Relaxed surfaces of Li2MgTlSbSe4 (Cm)

Miller indices refer to the conventional cell with roughly a = 7.2 Å, b = 4.2 Å, c = 14.5 Å, beta = 98.4°. A slab's termination, or an adsorbate's site, needn't be the most stable one. Unless it was free, the lattice is the bulk crystal's, which may come from another functional.

A (001) slab (4 Li, 2 Mg, 2 Sb, 8 Se and 2 Tl atoms), relaxed in r2SCAN+rVV10 with the first 8 atoms held:
18
Lattice="-2.0873 3.6184 0 -6.2673 -3.6184 0 0 0 28.7321" pbc="T T F"
Li -5.61 -1.585 12.519
Li -3.52 2.033 12.519
Se -7.698 -0.379 13.145
Se -3.521 -0.379 13.145
Li -5.642 0.846 14.403
Li -1.465 0.846 14.403
Se -5.32 -1.753 16.289
Se -3.23 1.866 16.289
Tl -5.52 0.871 7.695
Se -5.578 -1.573 9.656
Se -3.541 2.018 9.663
Mg -7.726 -0.402 10.589
Mg -3.483 -0.36 10.639
Sb -7.622 -0.453 17.754
Sb -3.347 -0.513 18.037
Se -1.155 0.635 19.504
Se -5.297 0.685 19.556
Tl -3.249 1.897 21.362

A (010) slab (10 Li, 5 Mg, 5 Sb, 20 Se and 5 Tl atoms), relaxed in r2SCAN+rVV10 with the first 9 atoms held:
45
Lattice="7.2346 0 0 -2.0303 14.3321 0 0 0 22.7573" pbc="T T F"
Se 3.614 0.006 11.379
Mg 1.202 0.858 11.379
Li 3.613 2.802 11.379
Se 1.202 3.428 11.379
Li 5.986 4.686 11.379
Se 3.948 6.572 11.379
Sb 1.355 8.125 11.379
Se -0.872 9.802 11.379
Tl 3.925 11.815 11.379
Se 3.737 0.093 7.015
Tl 3.787 12.061 7.037
Li 3.652 2.785 7.06
Se 1.175 3.359 7.161
Se -0.768 9.759 7.191
Se 4.104 6.382 7.336
Sb 1.268 8.273 7.386
Mg 1.448 0.921 7.515
Li 6.197 4.835 7.651
Li 2.642 4.784 8.952
Se 2.79 9.743 9.013
Sb 4.98 7.948 9.133
Mg 4.778 0.794 9.22
Li 0.044 2.841 9.299
Se 4.87 3.33 9.276
Se 0.487 6.566 9.339
Tl 0.29 11.751 9.285
Se 5.167 14.154 9.283
Se 0.487 6.566 13.419
Mg 4.778 0.794 13.538
Li 0.044 2.841 13.458
Se 4.87 3.33 13.481
Tl 0.29 11.751 13.472
Se 5.167 14.154 13.474
Sb 4.98 7.948 13.624
Se 2.79 9.743 13.744
Li 2.642 4.784 13.805
Li 6.197 4.835 15.106
Mg 1.448 0.921 15.242
Se 4.104 6.382 15.421
Sb 1.268 8.273 15.372
Se 1.175 3.359 15.597
Se -0.768 9.759 15.566
Se 3.737 0.093 15.743
Li 3.652 2.785 15.697
Tl 3.787 12.061 15.72

A (001) slab (2 Li, 1 Mg, 1 Sb, 4 Se and 1 Tl atoms), relaxed in r2SCAN+rVV10 with the first 4 atoms held:
9
Lattice="4.1773 0 0 -2.0873 3.6184 0 0 0 26.2092" pbc="T T F"
Se 0.327 2.224 10.622
Li -1.794 3.449 11.88
Se 2.705 0.85 13.766
Sb 0.46 2.147 15.32
Se 2.413 1.019 7.269
Mg 0.324 2.226 7.88
Li 2.416 1.018 9.837
Se -1.431 3.24 17.116
Tl 2.701 0.853 18.905

A (001) slab (6 Li, 3 Mg, 3 Sb, 12 Se and 3 Tl atoms), relaxed in r2SCAN+rVV10 with the first 12 atoms held:
27
Lattice="-6.2647 3.6184 0 -0.0026 -7.2369 0 0 0 28.7321" pbc="T T F"
Li -5.61 -1.585 12.519
Li -1.433 -1.585 12.519
Li -3.52 2.033 12.519
Se -1.433 -3.998 13.145
Se -3.521 -0.379 13.145
Se -5.608 3.239 13.145
Li -3.555 -2.772 14.403
Li -5.642 0.846 14.403
Li -1.465 0.846 14.403
Se -5.32 -1.753 16.289
Se -1.143 -1.753 16.289
Se -3.23 1.866 16.289
Tl -5.608 0.826 7.738
Se -5.608 -1.555 9.729
Se -1.403 -1.602 9.729
Se -3.545 2.016 9.729
Mg -5.609 -3.974 10.57
Mg -1.453 -4.012 10.57
Mg -3.498 -0.393 10.57
Sb -5.478 -4.055 17.835
Sb -1.317 -4.084 17.835
Sb -3.398 -0.45 17.86
Se -3.225 -2.959 19.53
Se -5.301 0.649 19.527
Se -1.138 0.654 19.53
Tl -3.26 -5.338 21.322
Tl -5.362 -1.745 21.322
